Relaxed structures: amorphous SiO2/HfO2 with an oxide layer of 50% Be and 50% Ta

Each slab has the added oxide between SiO2 below and HfO2 above. Learned potentials melted, quenched and relaxed it. DFT then relaxed only its middle, for up to 12 steps.

A slab (Be4Hf24O110Si24Ta4), relaxed in r2SCAN:
166
Lattice="10.5 0 0 0 10.5 0 0 0 29" pbc="T T F"
O 2.996 5.014 5.163
O 5.246 6.572 5.504
O 5.366 3.873 5.564
Si 4.455 5.193 5.866
O 0.257 4.085 6.128
O 7.318 8.254 6.099
Si 1.819 4.564 6.231
O 7.016 1.911 6.303
O 10.146 8.079 6.453
Si 5.887 7.631 6.589
O 3.101 0.407 6.685
Si 5.922 2.995 6.824
O 2.465 3.141 6.752
O 4.772 8.794 6.842
O 1.563 6.036 6.894
Si 8.675 8.676 6.937
O 8.685 10.321 6.985
Si 8.118 1.306 7.337
Si 0.922 7.451 7.333
O 2.119 8.527 7.271
Si 3.167 1.871 7.433
O 9.255 2.443 7.448
Si 3.418 9.474 7.418
O 4.248 5.209 7.524
O 4.739 2.2 7.581
Si 10.026 3.853 7.581
O 6.521 4.073 7.915
O 9.201 5.213 7.982
O 6.17 6.789 7.962
Si 5.619 5.339 8.435
O 8.483 7.932 8.362
O 0.644 3.569 8.735
O 7.323 1.287 8.752
O 0.328 7.123 8.827
O 2.486 1.594 8.888
Si 9.276 6.598 8.881
O 3.622 9.763 9.02
Si 1.592 2.684 9.732
O 5.442 5.357 10.02
O 8.31 3.412 10.099
Si 7.805 1.88 10.156
O 8.761 6.071 10.321
O 2.524 3.784 10.461
O 8.951 0.811 10.568
Si 3.761 9.598 10.609
O 3.701 8.013 10.863
O 0.947 1.832 10.964
Si 8.547 4.669 11.137
O 6.59 1.7 11.203
O 5.159 10.075 11.295
O 2.538 10.292 11.411
Si 5.647 5.116 11.61
Si 2.956 4.363 11.889
O 2.736 5.956 11.948
Si 1.338 0.648 12.026
O 7.147 4.773 11.979
Si 6.205 0.444 12.147
O 4.546 4.024 12.069
Si 9.042 0.51 12.155
O 9.677 4.329 12.182
Si 3.748 7.18 12.224
O 10.484 10.287 12.352
O 5.251 6.467 12.467
O 7.659 10.09 12.519
O 8.814 1.84 12.969
Be 9.497 3.173 13.133
O 2.156 3.839 13.171
O 5.613 1.115 13.488
O 1.783 1.299 13.462
O 8.553 7.529 13.569
O 3.62 7.955 13.598
Be 7.701 8.836 13.806
Si 1.508 2.734 14.143
O 6.17 8.786 14.175
O 10.443 3.117 14.35
O 4.144 3.148 14.905
Si 8.774 6.703 14.9
Hf 5.048 7.296 14.901
O 6.943 3.361 15.02
Ta 5.584 2.079 15.117
O 8.952 5.086 15.271
O 8.124 9.526 15.416
O 7.228 6.64 15.583
Be 6.444 9.519 15.574
O 1.893 3.103 15.677
O 3.098 6.714 15.73
O 9.965 7.35 15.8
O 5.215 5.304 15.87
O 5.844 0.406 16.059
Hf 3.196 4.631 16.068
O 1.023 9.165 16.11
Ta 7.098 4.809 16.265
Hf 10.39 3.756 16.378
O 5.378 8.422 16.516
O 1.174 5.387 16.552
Ta 1.436 7.423 16.614
Hf 9.51 9.259 16.747
O 0.088 1.782 16.809
O 8.451 3.645 17.204
O 5.374 2.479 17.251
Be 5.321 0.854 17.505
O 8.342 7.974 17.842
O 3.881 0.188 17.913
O 3.328 4.112 17.948
O 2.936 7.775 18.066
O 8.995 0.224 18.166
O 6.695 4.963 18.235
O 0.414 7.779 18.225
Hf 4.782 8.821 18.342
O 0.011 3.788 18.58
Hf 0.147 1.46 18.676
O 6.148 10.428 18.665
Hf 5.184 3.659 18.966
Hf 8.505 3.945 19.22
O 1.214 10.185 19.27
O 6.097 7.705 19.42
O 6.916 2.595 19.487
Hf 2.982 0.646 19.626
Hf 7.691 0.633 19.631
O 1.75 2.257 19.6
Ta 7.92 7.555 19.567
Hf 2.191 4.332 19.681
Hf 1.786 7.975 19.681
O 8.773 5.833 19.992
O 1.371 6.048 19.954
O 9.249 2.102 20.082
O 4.222 2.251 20.114
O 4.069 5.156 20.06
O 3.644 9.193 20.137
O 8.66 9.218 20.189
O 7.893 7.49 21.749
O 2.628 0.502 21.764
O 7.879 0.502 21.753
O 2.63 3.981 21.762
O 7.88 3.979 21.754
O 2.642 7.49 21.759
O 5.168 7.49 21.946
O 10.42 7.489 21.95
O 5.157 0.492 21.958
O 10.409 0.493 21.959
O 5.159 3.986 21.958
O 10.41 3.986 21.96
Hf 4.041 2.24 22.25
Hf 9.293 2.238 22.243
Hf 4.053 5.739 22.24
Hf 9.306 5.737 22.236
Hf 4.053 9.24 22.242
Hf 9.306 9.239 22.234
Hf 6.636 0.491 23.342
Hf 1.385 3.985 23.349
Hf 6.636 3.986 23.342
Hf 1.391 7.488 23.343
Hf 6.643 7.489 23.334
Hf 1.383 0.49 23.35
O 2.679 2.241 23.731
O 7.93 2.24 23.722
O 2.687 5.738 23.713
O 7.938 5.738 23.705
O 2.687 9.241 23.714
O 7.938 9.242 23.703
O 0.235 2.238 23.772
O 5.488 2.24 23.771
O 0.246 5.742 23.767
O 5.498 5.743 23.763
O 0.245 9.236 23.766
O 5.499 9.237 23.764

A slab (Be4Hf24O110Si24Ta4), relaxed in r2SCAN:
166
Lattice="10.5 0 0 0 10.5 0 0 0 29" pbc="T T F"
O 10.183 8.895 5.296
O 0.717 1.18 5.519
O 10.373 3.712 5.645
O 9.416 6.224 5.567
O 7.665 4.291 5.917
O 4.187 0.811 6.014
Si 0.645 10.102 5.991
O 5.076 3.48 6.059
Si 9.2 7.764 6.062
O 7.568 8.087 6.116
O 2.205 9.547 6.147
O 2.51 2.918 6.196
Si 9.216 4.729 6.221
Si 0.905 2.618 6.322
O 4.89 8.663 6.469
Si 3.995 2.358 6.588
O 5.842 6.102 6.626
Si 6.223 4.49 6.665
Si 3.746 9.859 6.688
Si 6.169 7.696 6.925
O 10.27 10.38 7.325
O 9.73 7.758 7.597
O 0.59 2.769 7.942
O 9.373 4.705 7.851
O 4.166 2.169 8.208
O 6.368 3.982 8.193
Si 9.988 9.17 8.338
O 3.679 10.112 8.308
O 6.127 0.39 8.49
O 6.428 7.874 8.548
Si 10.389 3.931 8.864
Si 4.596 0.791 8.971
O 0.977 9.071 8.959
O 8.571 9.499 9.015
Si 7.47 0.121 9.415
O 8.37 1.462 9.374
O 1.082 4.905 9.394
Si 6.408 4.367 9.728
O 7.412 5.63 9.751
Si 6.861 7.129 9.955
O 9.67 3.475 10.213
O 4.972 4.637 10.337
O 4.154 1.091 10.504
Si 1.241 9.499 10.529
O 1.544 0.612 10.603
Si 8.498 2.476 10.6
O 7.028 3.224 10.742
Si 1.83 4.719 10.822
O 8.034 7.829 10.8
O 2.421 3.189 10.852
O 2.986 5.957 10.929
O 5.549 6.976 10.885
O 6.917 10.452 10.944
Si 2.721 1.609 11.147
O 2.38 8.679 11.245
O 10.321 9.131 11.271
Si 4.573 5.764 11.494
Be 2.921 7.421 11.704
Si 9.112 8.287 11.912
O 8.622 1.94 12.091
O 0.928 5.085 12.055
Si 6.929 10.058 12.525
O 4.062 7.104 12.707
O 2.831 1.437 12.75
O 4.608 4.746 12.779
O 9.566 7.023 12.816
O 5.633 9.168 12.802
O 8.31 9.3 12.899
Be 0.102 5.84 13
O 7.976 4.526 13.176
Ta 7.291 2.871 13.257
O 6.842 0.777 13.607
Si 5.298 7.794 13.567
O 6.587 6.846 13.725
Si 2.253 2.045 14.13
O 0.696 2.401 14.141
O 5.712 3.163 14.296
Si 4.458 4.202 14.3
O 10.256 5.308 14.385
O 3.09 3.375 14.521
Hf 8.318 6.176 14.501
O 8.312 2.361 14.777
Be 7.797 0.89 14.864
O 4.725 8.088 15.049
O 2.102 6.792 15.063
Hf 9.966 3.557 15.196
O 2.506 0.887 15.275
O 4.503 5.296 15.523
O 8.769 7.699 15.671
O 8.451 0.011 15.844
O 0.829 9.13 15.77
O 8.331 4.808 16.002
Ta 3.502 6.97 16.039
Ta 9.558 9.175 16.396
Ta 2 10.358 16.734
O 0.26 3.5 16.924
O 3.266 8.796 17.089
O 0.434 0.545 17.544
O 6.193 0.829 17.791
O 3.056 6.069 17.807
O 3.255 0.679 17.954
O 6.57 3.446 17.977
O 3.132 3.495 18.05
O 6.502 5.947 17.969
Hf 8.237 4.667 18.084
O 10.112 5.789 18.107
O 9.465 8.828 18.211
Hf 1.357 4.509 18.253
Hf 4.974 9.849 18.297
Hf 4.901 4.465 18.379
O 6.786 8.893 18.415
O 8.722 2.832 19.025
Be 8.157 9.336 19.152
Hf 6.705 1.869 19.322
Hf 10.228 1.417 19.422
O 1.307 8.184 19.425
Hf 3.053 1.92 19.546
O 1.137 2.935 19.477
O 4.652 8.189 19.497
Hf 2.933 7.16 19.599
Hf 6.559 7.185 19.558
Hf 10.049 7.204 19.564
O 4.897 2.93 19.736
O 8.376 0.334 19.811
O 8.242 5.631 19.909
O 4.841 0.391 19.984
O 1.436 0.512 20.041
O 1.448 5.633 19.98
O 4.793 5.671 19.969
O 8.319 8.138 20.164
O 3.097 1.554 21.616
O 6.597 1.551 21.617
O 10.103 1.556 21.618
O 3.096 6.803 21.615
O 6.6 6.8 21.613
O 10.108 6.805 21.616
O 3.094 4.276 21.813
O 6.596 4.273 21.809
O 10.098 4.276 21.809
O 3.098 9.526 21.816
O 6.597 9.523 21.81
O 10.1 9.526 21.815
Hf 1.348 0.141 22.102
Hf 4.847 0.14 22.101
Hf 8.347 0.138 22.102
Hf 1.346 5.393 22.099
Hf 4.845 5.388 22.095
Hf 8.346 5.388 22.097
Hf 3.093 2.803 23.202
Hf 6.594 2.802 23.201
Hf 10.097 2.805 23.202
Hf 6.597 8.05 23.199
Hf 3.098 8.052 23.201
Hf 10.1 8.054 23.203
O 1.347 1.511 23.575
O 4.845 1.506 23.575
O 8.343 1.507 23.573
O 4.846 3.948 23.623
O 8.345 3.949 23.624
O 1.343 3.953 23.628
O 1.347 6.759 23.575
O 4.848 6.755 23.568
O 8.348 6.757 23.568
O 1.349 9.202 23.632
O 4.849 9.196 23.626
O 8.346 9.198 23.627

A slab (Be4Hf24O110Si24Ta4), relaxed in r2SCAN:
166
Lattice="10.5 0 0 0 10.5 0 0 0 29" pbc="T T F"
O 1.71 0.561 5.377
O 2.025 3.406 5.505
O 8.828 3.955 5.816
O 2.77 6.049 5.767
O 9.518 6.581 5.757
O 4.935 7.755 5.88
O 2.35 8.626 5.885
O 10.242 9.147 5.851
Si 1.447 2 6.098
O 10.325 1.927 6.221
Si 1.227 9.735 6.22
O 7.623 1.511 6.326
Si 3.375 7.465 6.335
O 7.717 8.217 6.432
Si 2.111 4.739 6.481
Si 9.323 7.994 6.539
Si 8.882 2.516 6.593
Si 9.522 5.212 6.6
Si 6.15 8.318 6.852
O 5.924 9.937 6.944
O 0.576 4.932 6.979
Si 6.875 0.625 7.492
O 2.175 1.933 7.555
O 3.033 4.495 7.777
O 1.116 10.161 7.81
O 8.635 5.38 7.967
O 3.365 7.484 7.961
O 9.944 7.774 8.046
O 8.842 2.826 8.191
O 5.944 7.46 8.232
O 8.086 10.448 8.337
O 5.98 1.523 8.484
Si 1.67 0.915 8.708
Si 8.258 4.146 8.943
Si 4.543 7.228 9.05
O 6.67 3.954 9.166
O 0.16 1.324 9.316
Si 3.409 4.403 9.339
Si 9.295 0.364 9.53
Si 5.815 2.681 9.55
O 4.28 3.085 9.626
O 4.326 5.721 9.644
Si 10.328 8.013 9.606
O 2.869 0.613 9.707
O 10.068 9.532 9.957
O 1.354 7.685 10.192
O 2.138 4.133 10.312
O 4.06 8.189 10.28
O 8.817 4.253 10.421
O 9.187 7.269 10.505
O 8.508 0.741 10.911
O 6.406 2.182 10.93
Si 2.647 8.166 11.124
Si 3.086 0.559 11.324
O 0.181 3.014 11.726
Si 1.758 3.353 11.718
O 2.389 9.652 11.741
O 4.623 0.513 11.822
O 2.416 1.888 11.921
Si 9.478 4.057 11.866
O 10.239 5.572 11.989
Si 9.32 6.95 12.074
Si 5.692 1.673 12.257
Si 8.225 0.173 12.411
O 2.873 7.174 12.425
O 7.657 9.155 12.465
O 4.895 2.921 12.842
O 2.067 4.401 12.895
O 10.431 7.847 12.907
O 7.992 6.759 12.961
O 6.963 1.028 13.116
O 8.519 3.775 13.098
O 9.631 0.095 13.239
Be 4.337 6.872 13.269
O 5.537 7.756 13.316
Hf 1.309 6.112 13.484
Si 7.077 8.04 13.567
Be 10.098 9.152 13.7
O 4.221 5.547 14.043
O 10.218 5.19 14.351
Be 8.86 4.361 14.467
Ta 4.596 3.796 14.553
O 3.1 2.717 14.827
O 6.405 3.078 14.83
Be 9.979 0.487 14.886
O 7.542 8.429 15.082
O 0.905 1.105 15.22
O 10.165 9.301 15.23
O 1.366 6.95 15.348
O 4.914 0.816 15.409
O 2.631 9.549 15.442
O 8.49 0.689 15.494
Ta 2.733 0.955 15.574
Ta 6.679 1.395 15.663
O 8.594 4.504 16.052
Hf 10.38 5.634 16.256
O 4.701 4.106 16.487
Hf 1.192 8.676 16.486
O 1.328 4.405 16.614
Hf 8.457 9.336 16.768
O 6.897 2.474 17.186
O 9.993 7.452 17.192
O 6.916 0.02 17.401
O 2.784 1.048 17.397
O 10.062 10.223 17.7
O 6.422 5.767 17.859
Hf 7.936 4.183 17.994
O 3.196 5.797 18.031
O 9.925 5.079 18.246
Ta 4.818 4.6 18.267
O 1.822 8.302 18.342
Hf 1.594 4.38 18.509
O 8.117 8.14 18.68
O 8.697 2.599 18.889
O 0.997 2.579 19.041
O 3.408 3.398 18.955
Hf 6.705 1.397 19.051
O 6.136 3.479 19.131
O 4.846 8.258 19.101
Hf 10.055 1.095 19.219
Hf 9.769 6.867 19.231
Hf 2.907 1.455 19.338
Hf 6.466 7.18 19.36
Hf 3.151 7.287 19.366
O 4.815 0.792 19.691
O 8.176 5.763 19.817
O 1.229 5.965 19.814
O 1.343 0.264 19.892
O 8.232 0.336 19.875
O 4.822 5.807 19.91
O 3.012 1.709 21.477
O 6.512 1.716 21.483
O 10.006 1.713 21.471
O 3.021 6.957 21.473
O 6.527 6.964 21.476
O 10.011 6.959 21.468
O 3.017 4.43 21.673
O 6.516 4.437 21.679
O 10.016 4.431 21.669
O 3.019 9.682 21.665
O 6.517 9.686 21.672
O 10.014 9.685 21.661
Hf 1.265 0.297 21.95
Hf 4.767 0.3 21.963
Hf 8.265 0.304 21.956
Hf 1.266 5.543 21.954
Hf 4.767 5.548 21.962
Hf 8.269 5.552 21.958
Hf 3.013 2.959 23.065
Hf 6.514 2.966 23.069
Hf 10.012 2.96 23.061
Hf 3.018 8.211 23.055
Hf 6.522 8.214 23.061
Hf 10.017 8.213 23.051
O 1.258 1.663 23.426
O 4.76 1.666 23.439
O 8.265 1.671 23.434
O 1.267 6.916 23.421
O 4.772 6.917 23.431
O 8.277 6.92 23.433
O 1.264 4.107 23.488
O 4.761 4.109 23.493
O 8.266 4.114 23.49
O 1.268 9.357 23.476
O 4.767 9.357 23.485
O 8.27 9.364 23.483

A slab (Be4Hf24O110Si24Ta4), relaxed in r2SCAN:
166
Lattice="10.5 0 0 0 10.5 0 0 0 29" pbc="T T F"
O 8.546 9.016 5.33
O 9.991 1.163 5.527
O 8.214 6.169 5.56
O 1.482 3.083 5.955
O 9.409 3.753 5.972
Si 7.879 7.685 6.093
Si 9.007 10.452 6.081
O 6.736 4.058 6.156
O 2.165 5.665 6.239
O 6.249 7.796 6.249
O 7.59 0.715 6.298
Si 10.462 2.546 6.316
Si 8.198 4.75 6.402
O 3.49 7.952 6.542
O 4.088 3.887 6.576
Si 2.477 4.132 6.723
O 5.176 10.099 6.765
Si 4.969 8.501 6.987
Si 2.273 7.023 7.137
Si 5.566 3.624 7.204
O 0.841 7.789 7.186
Si 6.334 0.602 7.317
O 9.816 9.944 7.407
O 5.664 2.043 7.517
O 8.616 7.689 7.531
O 10.492 2.224 7.899
Si 10.016 8.405 7.907
O 8.33 4.993 8.019
O 2.137 4.033 8.308
O 5.89 4.426 8.603
O 4.992 8.235 8.575
O 6.987 0.029 8.682
O 2.608 6.528 8.662
Si 7.31 4.896 9.283
Si 10.404 1.66 9.396
Si 2.14 5.183 9.432
O 10.065 8.027 9.464
O 1.285 0.861 9.559
O 3.388 9.812 9.617
O 9.221 0.634 9.783
O 7.628 6.43 9.889
Si 4.415 8.638 10.045
O 0.689 5.448 10.096
Si 7.818 10.433 10.063
Si 2.519 0.393 10.44
O 10.152 2.91 10.376
Si 8.774 7.505 10.359
O 7.457 4.011 10.601
O 8.017 8.914 10.607
O 3.167 4.926 10.681
O 3.443 1.666 10.8
O 3.702 7.446 10.868
O 6.977 0.676 11.232
O 5.425 9.157 11.221
Si 0.325 5.83 11.642
O 9.581 6.879 11.643
Si 3.263 6.165 11.735
O 1.954 10.015 11.707
O 5.543 2.947 11.973
Si 9.975 2.958 11.998
Si 7.057 3.538 12.11
Si 4.165 2.109 12.208
Si 5.979 10.331 12.207
O 1.725 6.449 12.285
O 10.379 4.497 12.428
O 8.423 2.706 12.485
O 0.496 1.928 12.627
O 4.714 0.664 12.774
O 4.324 5.962 12.96
O 3.079 2.779 13.146
O 6.905 4.608 13.335
Ta 1.999 9.341 13.444
Be 1.632 2.397 13.522
O 6.812 9.932 13.545
Be 5.597 5.33 13.832
Be 4.496 7.272 13.843
O 3.486 8.359 13.832
O 0.474 8.603 14.161
O 2.179 0.354 14.438
O 5.814 7.054 14.566
O 7.125 1.93 14.925
O 1.158 2.763 14.989
O 10.494 5.858 15.128
Ta 7.595 0.149 15.177
O 5.337 4.598 15.22
O 8.248 8.565 15.197
O 9.36 0.424 15.64
Hf 7.238 3.778 15.689
O 7.925 5.675 15.722
Hf 10.223 7.642 15.752
O 4.095 2.26 15.858
O 2.792 5.145 15.94
Ta 7.094 7.266 15.94
Hf 0.954 4.415 16.018
Hf 2.331 1.279 16.176
Ta 4.119 3.937 16.559
O 6.807 10.424 16.888
O 8.741 3.4 17.02
O 1.216 7.635 17.008
Be 9.818 0.567 17.066
O 3.448 0.054 17.236
O 2.148 3.038 17.263
O 6.094 3.802 17.405
O 8.882 7.602 17.409
O 0.814 0.574 17.48
O 6.149 7.367 17.516
O 0.381 4.699 18.023
O 9.078 0.399 18.436
O 3.904 4.088 18.556
O 3.714 7.557 18.562
Hf 7.038 0.315 18.822
Hf 1.79 7.54 18.85
Hf 9.182 3.899 18.865
O 5.391 1.59 19.029
Hf 3.857 0.252 19.079
Hf 1.872 3.751 19.101
Si 8.994 7.629 19.062
Hf 5.45 7.471 19.344
O 10.412 8.475 19.311
Hf 0.37 0.41 19.427
O 0.105 2.5 19.449
Hf 5.69 3.683 19.389
O 8.738 5.964 19.416
O 5.478 9.558 19.404
O 7.664 2.492 19.613
O 7.817 8.733 19.599
O 2.55 1.839 19.711
O 2.092 5.688 19.742
O 2.214 9.488 19.669
O 6.029 5.583 19.784
O 3.995 0.4 21.308
O 9.247 0.402 21.316
O 3.993 3.904 21.309
O 9.244 3.905 21.316
O 3.995 7.402 21.308
O 9.246 7.401 21.315
O 1.467 0.407 21.507
O 6.719 0.409 21.507
O 1.466 3.906 21.504
O 6.718 3.908 21.508
O 1.468 7.406 21.506
O 6.72 7.408 21.509
Hf 2.581 2.158 21.792
Hf 7.833 2.158 21.799
Hf 2.582 5.656 21.792
Hf 7.834 5.657 21.801
Hf 2.583 9.156 21.793
Hf 7.835 9.158 21.8
Hf 5.246 0.406 22.893
Hf 10.499 0.406 22.899
Hf 5.246 3.906 22.893
Hf 10.499 3.906 22.898
Hf 5.246 7.406 22.894
Hf 10.499 7.406 22.898
O 1.145 2.157 23.32
O 3.951 2.155 23.263
O 6.393 2.157 23.321
O 9.203 2.158 23.272
O 1.146 5.655 23.319
O 3.953 5.658 23.264
O 6.393 5.656 23.321
O 9.204 5.658 23.274
O 1.145 9.157 23.319
O 3.953 9.154 23.265
O 6.393 9.159 23.32
O 9.205 9.154 23.273

A slab (Be4Hf24O110Si24Ta4), relaxed in r2SCAN:
166
Lattice="10.5 0 0 0 10.5 0 0 0 29" pbc="T T F"
O 1.194 2.421 5.408
O 9.444 0.815 5.767
O 3.773 2.955 5.833
O 1.853 4.984 5.79
O 1.628 7.661 5.886
O 5.391 8.342 6.042
Si 2.246 3.444 6.125
O 3.962 6.274 6.112
O 7.312 9.922 6.066
O 5.031 0.62 6.182
Si 0.433 1.247 6.23
O 1.341 10.381 6.186
O 9.752 8.802 6.356
Si 2.404 6.354 6.481
O 6.418 5.698 6.613
Si 0.856 8.887 6.624
Si 8.786 10.09 6.619
Si 4.861 2.137 6.74
Si 5.823 9.786 6.655
O 6.269 3.005 6.752
Si 5.295 6.881 6.755
Si 6.443 4.4 7.605
O 0.125 1.775 7.733
O 2.088 3.343 7.724
O 2.34 6.485 8.11
O 1.108 8.76 8.222
O 8.699 10.322 8.235
O 4.353 1.982 8.291
O 5.719 9.681 8.284
O 5.27 7.155 8.357
O 5.158 4.375 8.6
O 7.704 4.504 8.636
Si 0.986 2.712 8.713
Si 1.553 7.498 9.123
Si 5.941 8.342 9.213
O 0.121 3.906 9.36
O 0.14 6.767 9.416
Si 4.729 3.016 9.466
O 7.503 8.394 9.6
Si 8.397 9.791 9.736
O 1.433 1.672 9.847
Si 0.163 5.307 10.095
Si 7.946 4.439 10.285
O 2.432 8.11 10.331
O 5.886 2.376 10.382
O 3.498 2.959 10.509
O 5.02 8.587 10.525
O 7.564 0.389 10.619
O 9.675 9.417 10.646
O 1.612 5.323 10.82
O 9.235 5.283 10.822
O 3.324 0.153 10.86
Si 2.627 1.623 10.916
O 8.197 2.965 10.952
O 6.779 5.283 11.069
Si 3.561 9.043 11.088
Si 7.102 1.795 11.263
Si 1.662 5.86 12.341
Hf 9.725 8.345 12.3
O 2.043 1.946 12.384
O 8.105 7.335 12.365
Si 7.175 6.035 12.469
O 0.696 7.118 12.471
O 3.528 8.717 12.661
O 6.773 1.589 12.871
O 3.136 6.109 12.854
O 1.022 4.592 13.134
O 5.811 6.652 13.089
O 7.813 4.925 13.462
Ta 1.971 3.151 13.85
Ta 4.277 7.286 13.846
O 10.001 9.239 13.986
O 3.748 3.34 14.059
Si 6.519 1.635 14.508
O 0.905 1.902 14.794
O 4.947 1.254 15.007
O 6.449 3.22 15.004
O 4.684 8.889 14.994
Be 4.778 3.153 15.217
O 9.826 5.533 15.17
Ta 8.105 4.7 15.322
O 7.387 0.644 15.405
O 4.108 6.306 15.374
O 2.284 10.161 15.36
Hf 0.545 9.319 15.61
O 9.089 2.971 15.674
O 1.689 4.37 15.68
O 7.343 6.35 15.724
O 1.368 7.226 15.684
Si 0.752 5.703 15.885
Si 10.29 1.957 15.959
Ta 4.065 10.261 16.008
O 9.854 0.424 16.302
O 4.249 3.766 16.514
Be 4.33 5.373 16.558
O 0.624 2.43 17.315
O 5.608 10.018 17.287
Hf 7.582 0.21 17.398
O 0.508 5.725 17.515
O 5.551 5.845 17.501
O 3.329 1.493 17.587
Hf 2.535 3.491 17.595
O 8.18 4.825 17.579
O 0.481 8.742 17.56
O 8.135 8.706 17.643
O 3.25 9.227 17.641
Hf 7.382 6.753 17.738
O 3.059 5.55 17.753
O 6.91 2.115 17.865
Hf 2.153 7.421 17.981
Be 7.563 3.502 18.5
Be 2.747 0.408 18.682
O 9.148 0.248 18.911
Hf 10.373 1.816 19.142
Hf 5.189 1.967 19.052
Hf 9.977 5.09 19.108
Hf 9.773 8.718 19.102
Hf 4.931 9.11 19.109
O 3.84 3.569 19.204
Hf 4.656 5.516 19.213
O 8.945 6.852 19.173
O 9.003 3.311 19.26
O 3.711 7.38 19.34
O 1.363 0.429 19.447
O 6.478 0.142 19.521
O 1.114 3.733 19.452
O 6.357 3.852 19.534
O 6.28 7.308 19.453
O 3.968 0.293 19.626
O 0.996 7.329 19.579
O 0.001 1.99 21.174
O 5.251 1.989 21.175
O 0 5.492 21.172
O 5.25 5.492 21.174
O 0.001 8.992 21.172
O 5.25 8.99 21.173
O 2.529 1.983 21.37
O 7.779 1.985 21.37
O 2.529 5.482 21.369
O 7.779 5.482 21.372
O 2.529 8.983 21.369
O 7.779 8.983 21.369
Hf 1.415 0.233 21.658
Hf 6.666 0.233 21.657
Hf 1.416 3.733 21.658
Hf 6.666 3.735 21.659
Hf 1.417 7.234 21.656
Hf 6.666 7.233 21.658
Hf 4.002 1.982 22.76
Hf 9.253 1.984 22.759
Hf 4.001 5.483 22.759
Hf 9.252 5.483 22.758
Hf 4.002 8.982 22.758
Hf 9.252 8.983 22.758
O 0.047 0.238 23.131
O 5.297 0.235 23.13
O 0.047 3.739 23.128
O 5.297 3.737 23.131
O 0.048 7.238 23.128
O 5.297 7.238 23.131
O 2.857 0.232 23.184
O 8.107 0.233 23.182
O 2.856 3.732 23.184
O 8.107 3.733 23.186
O 2.856 7.232 23.182
O 8.107 7.233 23.183
